Relaxed structures: Pm-3m PbTiO3(100) on Fm-3m NaCl(100)

1 cell of PbTiO3(100) on 1 of NaCl(100), with [001] along [011]; the film is strained by −0.1% and −0.1% in the plane and +0.3% along its normal. The learned potential PET-MAD placed the film on the substrate, for up to three pairs of terminations. DFT then relaxed up to 6 Å on each side of the interface, with the rest of the substrate held and the rest of the film rigid, and the same atoms of each slab alone.

The interface (7 Cl, 7 Na, 15 O, 5 Pb and 5 Ti atoms), relaxed in r2SCAN+rVV10:
39
Lattice="3.9255 0 0 0 3.9255 0 0 0 50.4" pbc="T T F"
Cl 1.966 1.96 6.833
Na 0.003 3.925 6.939
Na 1.974 1.968 9.647
Cl 0.003 3.925 9.678
Na 0 0 12.445
Cl 1.963 1.963 12.445
Cl 0 0 15.221
Na 1.963 1.963 15.221
Na 0 0 17.996
Cl 1.963 1.963 17.996
Na 1.965 1.964 20.723
Cl 0.003 0.001 20.82
Cl 1.981 1.951 23.454
Na 3.914 0.019 23.986
O 0.049 1.913 25.906
O 2.021 3.885 25.907
Ti 1.881 2.051 25.979
Pb 3.797 0.132 27.809
O 2.026 1.908 27.869
O 0.035 1.923 29.855
Ti 1.905 2.027 29.868
O 2.012 3.899 29.855
Pb 0.003 0.005 31.808
O 1.965 1.968 31.808
O 1.965 0.005 33.779
O 0.003 1.968 33.779
Ti 1.965 1.968 33.779
Pb 0.003 0.005 35.749
O 1.965 1.968 35.749
O 1.965 0.005 37.72
O 0.003 1.968 37.72
Ti 1.965 1.968 37.72
Pb 0.208 0.044 39.651
O 1.879 1.951 39.68
O 3.888 1.933 41.659
Ti 2.09 1.99 41.707
O 1.843 3.921 41.696
Pb 0.434 0.056 43.566
O 1.829 1.96 43.582

The strained slab of Pm-3m PbTiO3(100) alone (15 O, 5 Pb and 5 Ti atoms), relaxed in r2SCAN+rVV10:
25
Lattice="3.9255 0 0 0 3.9255 0 0 0 30.72" pbc="T T F"
O 0.06 1.907 6.527
O 2.029 3.876 6.527
Ti 1.904 2.032 6.658
Pb 3.845 0.091 8.333
O 2.014 1.922 8.478
O 0.04 1.927 10.483
Ti 1.907 2.029 10.508
O 2.01 3.897 10.483
Pb 0.007 0.004 12.43
O 1.97 1.966 12.43
O 1.97 0.004 14.4
O 0.007 1.966 14.4
Ti 1.97 1.966 14.4
Pb 0.007 0.004 16.371
O 1.97 1.966 16.371
O 1.97 0.004 18.341
O 0.007 1.966 18.341
Ti 1.97 1.966 18.341
Pb 0.213 0.043 20.273
O 1.884 1.95 20.302
O 3.893 1.932 22.281
Ti 2.095 1.989 22.328
O 1.848 3.919 22.318
Pb 0.439 0.055 24.187
O 1.833 1.959 24.203

The interface (7 Cl, 7 Na, 15 O, 5 Pb and 5 Ti atoms), relaxed in r2SCAN+rVV10:
39
Lattice="3.9255 0 0 0 3.9255 0 0 0 50.4" pbc="T T F"
Cl 1.966 1.96 6.569
Na 0.003 3.925 6.675
Na 1.974 1.968 9.383
Cl 0.003 3.925 9.414
Na 0 0 12.181
Cl 1.963 1.963 12.181
Cl 0 0 14.956
Na 1.963 1.963 14.956
Na 0 0 17.732
Cl 1.963 1.963 17.732
Cl 0.002 0.017 20.547
Na 1.965 1.979 20.483
Cl 1.966 1.998 23.218
Na 3.921 0.048 23.512
O 3.752 0.28 26.087
Pb 2.047 1.927 26.227
Ti 3.901 0.1 27.998
O 1.84 0.258 28.042
O 3.765 2.179 28.043
O 3.782 0.243 30.024
Pb 1.982 2.008 30.068
O 1.87 0.181 31.983
Ti 3.833 0.181 31.983
O 3.833 2.144 31.983
O 3.833 0.181 33.953
Pb 1.87 2.144 33.953
O 1.87 0.181 35.924
Ti 3.833 0.181 35.924
O 3.833 2.144 35.924
O 3.833 0.181 37.894
Pb 1.87 2.144 37.894
O 1.919 0.192 39.834
Ti 3.756 0.161 39.813
O 3.902 2.155 39.835
O 3.896 0.182 41.837
Pb 1.721 2.152 41.973
Ti 3.743 0.2 43.659
O 1.933 0.174 43.816
O 3.906 2.136 43.788

The strained slab of Pm-3m PbTiO3(100) alone (15 O, 5 Pb and 5 Ti atoms), relaxed in r2SCAN+rVV10:
25
Lattice="3.9255 0 0 0 3.9255 0 0 0 30.72" pbc="T T F"
O 3.796 0.321 6.513
Pb 2.044 1.798 6.542
Ti 3.89 0.101 8.384
O 1.846 0.325 8.402
O 3.743 2.207 8.421
O 3.791 0.277 10.416
Pb 1.98 2.003 10.452
O 1.874 0.207 12.376
Ti 3.837 0.207 12.376
O 3.837 2.17 12.376
O 3.837 0.207 14.346
Pb 1.874 2.17 14.346
O 1.874 0.207 16.317
Ti 3.837 0.207 16.317
O 3.837 2.17 16.317
O 3.837 0.207 18.287
Pb 1.874 2.17 18.287
O 1.923 0.218 20.227
Ti 3.76 0.186 20.206
O 3.906 2.181 20.228
O 3.9 0.208 22.23
Pb 1.725 2.177 22.366
Ti 3.747 0.225 24.052
O 1.936 0.2 24.209
O 3.909 2.161 24.181
